Relaxed surfaces of NaCu3Ge4O12 (Im-3)

Miller indices refer to the conventional cell with roughly a = 7.2 Å. A slab's termination, or an adsorbate's site, needn't be the most stable one. Unless it was free, the lattice is the bulk crystal's, which may come from another functional.

A (110) slab (6 Cu, 8 Ge, 2 Na and 24 O atoms, net moment 4 μB), relaxed in r2SCAN with the first 16 atoms held:
40
Lattice="6.2134 0 0 -2.0711 5.8581 0 0 0 24.3431" pbc="T T F"
O 1.562 3.289 10.83
Ge 1.036 1.465 10.879
Cu 4.142 1.465 10.879
Cu 0 4.394 10.879
Ge 3.107 4.394 10.879
O -1.562 5.498 10.927
O -0.509 1.975 11.86
O 2.111 5.68 11.86
O 2.032 1.258 12.483
O 3.633 3.523 12.483
O -0.04 4.422 12.792
Na 0 0 13.416
Ge 3.107 0 13.416
Ge -1.036 2.929 13.416
Cu 2.071 2.929 13.416
O 4.182 1.437 14.039
O 1.632 0.504 7.391
O 4.211 4.152 7.391
O 4.052 1.528 7.694
Na 2.074 2.927 7.965
Cu -1.999 5.807 8.208
Ge 3.045 0.138 8.437
Ge 5.027 2.941 8.437
O 0.191 4.258 8.873
O 0.061 1.649 9.119
O 2.608 5.251 9.119
O 2.561 0.945 9.968
O 4.105 3.128 9.968
O 0.482 2.325 14.314
O 2.11 4.629 14.314
O 1.989 0.211 15.137
O 4.606 3.913 15.137
Ge 0.964 1.608 15.893
Ge 2.948 4.414 15.893
Cu 4.209 1.417 16.102
Cu -0.019 4.407 16.081
O 5.777 0.308 16.2
O 2.64 2.527 16.218
O -0.037 2.729 16.887
O 1.557 4.984 16.887

A (110) slab (6 Cu, 8 Ge, 2 Na and 24 O atoms, net moment 4 μB), relaxed in r2SCAN with the first 20 atoms held:
40
Lattice="6.2134 0 0 -2.0711 5.8581 0 0 0 24.3431" pbc="T T F"
O 1.632 0.504 6.141
O 4.211 4.152 6.141
O 4.052 1.528 6.444
Na 2.074 2.927 6.715
Cu -1.999 5.807 6.958
Ge 3.045 0.138 7.187
Ge 5.027 2.941 7.187
O 0.191 4.258 7.623
O 0.061 1.649 7.869
O 2.608 5.251 7.869
O 2.561 0.945 8.718
O 4.105 3.128 8.718
Ge 1.036 1.465 9.629
Cu 4.142 1.465 9.629
O 1.562 3.289 9.58
Cu 0 4.394 9.629
Ge 3.107 4.394 9.629
O -1.562 5.498 9.677
O -0.509 1.975 10.61
O 2.111 5.68 10.61
O 2.015 1.23 11.267
O 3.655 3.548 11.267
O -0.091 4.458 11.642
Cu 2.046 2.947 12.11
Na -2.063 5.852 12.122
Ge 3.109 0.029 12.152
Ge 5.152 2.917 12.152
O 4.19 1.431 12.844
O 0.469 2.335 13.057
O 2.098 4.637 13.057
O 1.959 0.233 13.934
O 4.576 3.934 13.934
Ge 0.931 1.629 14.648
Ge 2.917 4.438 14.648
Cu -0.058 4.435 14.837
Cu 4.172 1.444 14.891
O 5.738 0.337 14.993
O 2.603 2.553 14.987
O -0.07 2.768 15.635
O 1.51 5.001 15.635

A (110) slab with O added as an adsorbate (6 Cu, 8 Ge, 2 Na and 25 O atoms, net moment 3.6 μB), relaxed in r2SCAN with the first 20 atoms held:
41
Lattice="6.2134 0 0 -2.0711 5.8581 0 0 0 24.3431" pbc="T T F"
O -0.037 2.729 6.206
O 1.557 4.984 6.206
O 5.777 0.308 6.893
O 2.64 2.527 6.876
Cu 4.209 1.417 6.991
Cu -0.019 4.407 7.012
Ge 0.964 1.608 7.2
Ge 2.948 4.414 7.2
O 1.989 0.211 7.956
O 4.606 3.913 7.956
O 0.482 2.325 8.779
O 2.11 4.629 8.779
O 4.182 1.437 9.054
Na 0 0 9.677
Ge 3.107 0 9.677
Ge -1.036 2.929 9.677
Cu 2.071 2.929 9.677
O -0.04 4.422 10.301
O 2.032 1.258 10.61
O 3.633 3.523 10.61
O -0.488 2 11.246
O 2.118 5.661 11.231
Cu 4.107 1.499 12.131
Ge 1.02 1.467 12.201
Cu -0.005 4.386 12.243
O -1.602 5.507 12.212
O 1.565 3.289 12.258
Ge 3.077 4.421 12.256
O 2.552 0.934 13.08
O 4.056 3.136 13.217
O 0.117 1.64 13.931
O 2.564 5.213 14.008
O 0.077 4.29 14.161
Ge 3.01 0.142 14.623
Ge 5.117 2.795 14.626
Cu 0.033 0.01 14.934
Na 2.071 2.915 15.116
O 4.035 1.492 15.349
O 1.634 0.522 15.701
O 3.955 4.403 16.022
O -1.121 3.649 16.282

A (110) slab with O added as an adsorbate (6 Cu, 8 Ge, 2 Na and 25 O atoms, net moment 4 μB), relaxed in r2SCAN with the first 20 atoms held:
41
Lattice="6.2134 0 0 -2.0711 5.8581 0 0 0 24.3431" pbc="T T F"
O 1.632 0.504 6.141
O 4.211 4.152 6.141
O 4.052 1.528 6.444
Na 2.074 2.927 6.715
Cu -1.999 5.807 6.958
Ge 3.045 0.138 7.187
Ge 5.027 2.941 7.187
O 0.191 4.258 7.623
O 0.061 1.649 7.869
O 2.608 5.251 7.869
O 2.561 0.945 8.718
O 4.105 3.128 8.718
Ge 1.036 1.465 9.629
Cu 4.142 1.465 9.629
O 1.562 3.289 9.58
Cu 0 4.394 9.629
Ge 3.107 4.394 9.629
O -1.562 5.498 9.677
O -0.509 1.975 10.61
O 2.111 5.68 10.61
O 2.031 1.249 11.251
O 3.645 3.593 11.298
O -0.053 4.455 11.624
Na 0.012 0.023 12.103
Ge 5.16 2.923 12.13
Cu 2.04 2.964 12.128
Ge 3.096 0.036 12.16
O 4.21 1.407 12.804
O 0.466 2.318 13.013
O 2.01 4.616 13.239
O 4.654 3.876 13.831
O 1.936 0.239 13.863
Ge 0.929 1.648 14.607
Ge 3.108 4.353 14.631
Cu 4.173 1.381 14.806
Cu -0.079 4.481 14.829
O 5.763 0.329 14.879
O 2.646 2.491 14.878
O 0.01 2.8 15.632
O 1.176 5.372 15.883
O 2.222 4.559 16.266

A (110) slab with O added as an adsorbate (6 Cu, 8 Ge, 2 Na and 25 O atoms, net moment 3.6 μB), relaxed in r2SCAN with the first 20 atoms held:
41
Lattice="6.2134 0 0 -2.0711 5.8581 0 0 0 24.3431" pbc="T T F"
O -0.037 2.729 6.206
O 1.557 4.984 6.206
O 5.777 0.308 6.893
O 2.64 2.527 6.876
Cu 4.209 1.417 6.991
Cu -0.019 4.407 7.012
Ge 0.964 1.608 7.2
Ge 2.948 4.414 7.2
O 1.989 0.211 7.956
O 4.606 3.913 7.956
O 0.482 2.325 8.779
O 2.11 4.629 8.779
O 4.182 1.437 9.054
Na 0 0 9.677
Ge 3.107 0 9.677
Ge -1.036 2.929 9.677
Cu 2.071 2.929 9.677
O -0.04 4.422 10.301
O 2.032 1.258 10.61
O 3.633 3.523 10.61
O -0.489 1.981 11.221
O 2.13 5.664 11.231
Ge 1.017 1.479 12.234
Cu 4.159 1.456 12.19
O 1.589 3.295 12.235
Cu 0.032 4.385 12.246
Ge 3.094 4.4 12.241
O -1.573 5.47 12.253
O 2.565 0.921 13.122
O 4.071 3.091 13.208
O 0.024 1.687 13.809
O 2.521 5.381 13.945
O 0.322 4.195 14.345
Ge 2.908 0.086 14.68
Ge -1.092 3.116 14.681
Cu 6.147 0.045 14.821
Na 2.076 2.959 15.405
O 1.456 0.53 15.629
O 4.111 4.254 15.624
O 3.617 1.308 15.91
O 5 1.719 15.894

A (110) slab with O added as an adsorbate (6 Cu, 8 Ge, 2 Na and 25 O atoms, net moment 3.9 μB), relaxed in r2SCAN with the first 20 atoms held:
41
Lattice="6.2134 0 0 -2.0711 5.8581 0 0 0 24.3431" pbc="T T F"
O 1.632 0.504 6.141
O 4.211 4.152 6.141
O 4.052 1.528 6.444
Na 2.074 2.927 6.715
Cu -1.999 5.807 6.958
Ge 3.045 0.138 7.187
Ge 5.027 2.941 7.187
O 0.191 4.258 7.623
O 0.061 1.649 7.869
O 2.608 5.251 7.869
O 2.561 0.945 8.718
O 4.105 3.128 8.718
Ge 1.036 1.465 9.629
Cu 4.142 1.465 9.629
O 1.562 3.289 9.58
Cu 0 4.394 9.629
Ge 3.107 4.394 9.629
O -1.562 5.498 9.677
O -0.509 1.975 10.61
O 2.111 5.68 10.61
O 2.025 1.233 11.259
O 3.637 3.569 11.276
O -0.065 4.454 11.632
Na 0.026 0.01 12.082
Cu 2.022 2.948 12.104
Ge 3.115 0.042 12.153
Ge 5.144 2.915 12.157
O 4.2 1.412 12.853
O 0.478 2.283 13.044
O 1.989 4.607 13.155
O 4.62 3.89 13.775
O 2.004 0.244 14.002
Ge 0.981 1.602 14.63
Ge 3.05 4.381 14.56
Cu -0.084 4.353 14.85
O 5.723 0.181 14.974
Cu 4.232 1.45 14.969
O 2.639 2.649 15.024
O -0.087 2.614 15.618
O 1.458 4.856 15.927
O 3.413 0.281 16.297

A (110) slab (6 Cu, 8 Ge, 2 Na and 24 O atoms, net moment 3.6 μB), relaxed in r2SCAN with the first 20 atoms held:
40
Lattice="6.2134 0 0 -2.0711 5.8581 0 0 0 24.3431" pbc="T T F"
O -0.037 2.729 6.206
O 1.557 4.984 6.206
O 5.777 0.308 6.893
O 2.64 2.527 6.876
Cu 4.209 1.417 6.991
Cu -0.019 4.407 7.012
Ge 0.964 1.608 7.2
Ge 2.948 4.414 7.2
O 1.989 0.211 7.956
O 4.606 3.913 7.956
O 0.482 2.325 8.779
O 2.11 4.629 8.779
O 4.182 1.437 9.054
Na 0 0 9.677
Ge 3.107 0 9.677
Ge -1.036 2.929 9.677
Cu 2.071 2.929 9.677
O -0.04 4.422 10.301
O 2.032 1.258 10.61
O 3.633 3.523 10.61
O -0.478 1.972 11.232
O 2.123 5.651 11.232
Cu 4.128 1.475 12.125
Ge 1.016 1.474 12.241
Ge 3.092 4.407 12.238
O 1.575 3.28 12.253
Cu 0.015 4.383 12.273
O -1.588 5.516 12.254
O 2.572 0.936 13.102
O 4.113 3.121 13.104
O 0.064 1.661 13.991
O 2.596 5.244 13.996
O 0.2 4.25 14.243
Ge 3.048 0.154 14.648
Ge 5.016 2.94 14.647
Cu -2.001 5.81 14.886
Na 2.067 2.936 15.217
O 4.045 1.538 15.402
O 1.634 0.507 15.697
O 4.208 4.152 15.699

A (110) slab with O2H added as an adsorbate (6 Cu, 8 Ge, 1 H, 2 Na and 26 O atoms, net moment 2.6 μB), relaxed in r2SCAN with the first 20 atoms held:
43
Lattice="6.2134 0 0 -2.0711 5.8581 0 0 0 24.3431" pbc="T T F"
O -0.037 2.729 6.206
O 1.557 4.984 6.206
O 5.777 0.308 6.893
O 2.64 2.527 6.876
Cu 4.209 1.417 6.991
Cu -0.019 4.407 7.012
Ge 0.964 1.608 7.2
Ge 2.948 4.414 7.2
O 1.989 0.211 7.956
O 4.606 3.913 7.956
O 0.482 2.325 8.779
O 2.11 4.629 8.779
O 4.182 1.437 9.054
Na 0 0 9.677
Ge 3.107 0 9.677
Ge -1.036 2.929 9.677
Cu 2.071 2.929 9.677
O -0.04 4.422 10.301
O 2.032 1.258 10.61
O 3.633 3.523 10.61
O -0.489 1.972 11.227
O 2.103 5.654 11.235
Cu 4.107 1.486 12.123
Ge 0.999 1.484 12.236
Ge 3.097 4.41 12.223
O -1.581 5.53 12.239
O 1.573 3.276 12.251
Cu 0.013 4.392 12.269
O 4.131 3.123 13.117
O 2.541 1.006 13.174
O 2.613 5.19 13.914
O 0.104 1.705 14.021
O 0.206 4.329 14.25
Ge 3.124 0.089 14.585
Ge 5.018 2.863 14.663
Na 2.108 2.934 14.94
Cu -2.017 5.749 14.891
O 4.075 1.413 15.397
O 1.7 0.464 15.836
O 4.277 4.025 15.764
H -0.356 5.663 16.544
O 1.022 3.447 17.354
O 0.28 2.672 17.904

A (110) slab with O2H added as an adsorbate (6 Cu, 8 Ge, 1 H, 2 Na and 26 O atoms, net moment 3 μB), relaxed in r2SCAN with the first 20 atoms held:
43
Lattice="6.2134 0 0 -2.0711 5.8581 0 0 0 24.3431" pbc="T T F"
O 1.632 0.504 6.141
O 4.211 4.152 6.141
O 4.052 1.528 6.444
Na 2.074 2.927 6.715
Cu -1.999 5.807 6.958
Ge 3.045 0.138 7.187
Ge 5.027 2.941 7.187
O 0.191 4.258 7.623
O 0.061 1.649 7.869
O 2.608 5.251 7.869
O 2.561 0.945 8.718
O 4.105 3.128 8.718
Ge 1.036 1.465 9.629
Cu 4.142 1.465 9.629
O 1.562 3.289 9.58
Cu 0 4.394 9.629
Ge 3.107 4.394 9.629
O -1.562 5.498 9.677
O -0.509 1.975 10.61
O 2.111 5.68 10.61
O 2.015 1.244 11.262
O 3.646 3.549 11.257
O -0.075 4.445 11.604
Cu 2.049 2.963 12.135
Na 4.121 5.845 12.11
Ge 3.108 0.019 12.164
Ge 5.125 2.935 12.171
O 4.207 1.409 12.83
O 0.432 2.383 13.064
O 2.132 4.648 13.086
O 1.918 0.188 13.778
O 4.61 3.881 13.921
Ge 0.932 1.576 14.562
O 2.51 2.501 14.709
Ge 2.971 4.396 14.737
Cu -0.009 4.502 14.79
Cu 4.072 1.424 14.868
O 5.785 0.447 15.016
O 1.531 5.168 15.557
O 0.3 2.889 15.761
H -0.431 2.656 16.365
O 3.844 3.909 16.513
O 4.13 2.643 16.675

A (110) slab with O2H added as an adsorbate (6 Cu, 8 Ge, 1 H, 2 Na and 26 O atoms, net moment 2.9 μB), relaxed in r2SCAN with the first 20 atoms held:
43
Lattice="6.2134 0 0 -2.0711 5.8581 0 0 0 24.3431" pbc="T T F"
O -0.037 2.729 6.206
O 1.557 4.984 6.206
O 5.777 0.308 6.893
O 2.64 2.527 6.876
Cu 4.209 1.417 6.991
Cu -0.019 4.407 7.012
Ge 0.964 1.608 7.2
Ge 2.948 4.414 7.2
O 1.989 0.211 7.956
O 4.606 3.913 7.956
O 0.482 2.325 8.779
O 2.11 4.629 8.779
O 4.182 1.437 9.054
Na 0 0 9.677
Ge 3.107 0 9.677
Ge -1.036 2.929 9.677
Cu 2.071 2.929 9.677
O -0.04 4.422 10.301
O 2.032 1.258 10.61
O 3.633 3.523 10.61
O -0.489 1.971 11.225
O 2.103 5.654 11.234
Cu 4.109 1.486 12.123
Ge 0.999 1.483 12.234
Ge 3.097 4.409 12.223
O -1.578 5.528 12.24
O 1.572 3.276 12.252
Cu 0.014 4.391 12.272
O 4.131 3.122 13.118
O 2.542 1.006 13.173
O 2.615 5.191 13.909
O 0.097 1.704 14.012
O 0.213 4.33 14.262
Ge 3.125 0.087 14.583
Ge 5.016 2.86 14.666
Na 2.107 2.925 14.938
Cu -2.02 5.747 14.892
O 4.079 1.406 15.401
O 1.687 0.502 15.816
O 4.276 4.022 15.762
H -0.349 5.771 16.581
O 1.562 4.012 17.352
O 0.659 4.217 18.126

A (110) slab with O2H added as an adsorbate (6 Cu, 8 Ge, 1 H, 2 Na and 26 O atoms, net moment 3 μB), relaxed in r2SCAN with the first 20 atoms held:
43
Lattice="6.2134 0 0 -2.0711 5.8581 0 0 0 24.3431" pbc="T T F"
O 1.632 0.504 6.141
O 4.211 4.152 6.141
O 4.052 1.528 6.444
Na 2.074 2.927 6.715
Cu -1.999 5.807 6.958
Ge 3.045 0.138 7.187
Ge 5.027 2.941 7.187
O 0.191 4.258 7.623
O 0.061 1.649 7.869
O 2.608 5.251 7.869
O 2.561 0.945 8.718
O 4.105 3.128 8.718
Ge 1.036 1.465 9.629
Cu 4.142 1.465 9.629
O 1.562 3.289 9.58
Cu 0 4.394 9.629
Ge 3.107 4.394 9.629
O -1.562 5.498 9.677
O -0.509 1.975 10.61
O 2.111 5.68 10.61
O 2.003 1.234 11.271
O 3.662 3.541 11.265
O -0.084 4.44 11.629
Cu 2.048 2.959 12.1
Na 4.137 5.851 12.076
Ge 3.095 0.02 12.156
Ge 5.156 2.92 12.153
O 4.223 1.419 12.837
O 2.141 4.64 13.043
O 0.475 2.411 13.117
O 2.025 0.187 13.804
O 4.608 3.825 14.003
Ge 1.03 1.531 14.56
Ge 3.002 4.406 14.602
Cu 4.176 1.364 14.824
Cu 0.058 4.413 14.837
O 5.827 0.377 14.881
O 2.622 2.447 14.935
O 1.715 4.924 15.691
O 0.236 2.691 15.845
H 0.956 3.002 16.417
O 4.098 1.546 17.046
O 4.878 0.957 17.756

A (110) slab with O2H added as an adsorbate (6 Cu, 8 Ge, 1 H, 2 Na and 26 O atoms, net moment 3 μB), relaxed in r2SCAN with the first 20 atoms held:
43
Lattice="6.2134 0 0 -2.0711 5.8581 0 0 0 24.3431" pbc="T T F"
O 1.632 0.504 6.141
O 4.211 4.152 6.141
O 4.052 1.528 6.444
Na 2.074 2.927 6.715
Cu -1.999 5.807 6.958
Ge 3.045 0.138 7.187
Ge 5.027 2.941 7.187
O 0.191 4.258 7.623
O 0.061 1.649 7.869
O 2.608 5.251 7.869
O 2.561 0.945 8.718
O 4.105 3.128 8.718
Ge 1.036 1.465 9.629
Cu 4.142 1.465 9.629
O 1.562 3.289 9.58
Cu 0 4.394 9.629
Ge 3.107 4.394 9.629
O -1.562 5.498 9.677
O -0.509 1.975 10.61
O 2.111 5.68 10.61
O 2.087 1.273 11.258
O 3.638 3.506 11.269
O -0.06 4.444 11.594
Cu 2.117 2.921 12.126
Ge -1.025 2.905 12.193
Ge 1.085 5.832 12.207
Na 4.158 5.799 12.195
O 4.276 1.358 12.837
O 0.589 2.306 12.973
O 2.168 4.512 13.082
O 2.017 0.142 13.791
O 4.694 3.829 13.797
Ge 1.022 1.56 14.585
O 2.65 2.422 14.822
Ge 3.096 4.299 14.846
Cu 0.035 4.381 14.755
O 5.859 0.327 14.871
Cu 4.254 1.38 14.928
O 1.56 5.002 15.543
O 0.11 2.748 15.559
O 4.07 4.14 16.424
O 4.101 2.788 16.937
H 3.233 2.732 17.367
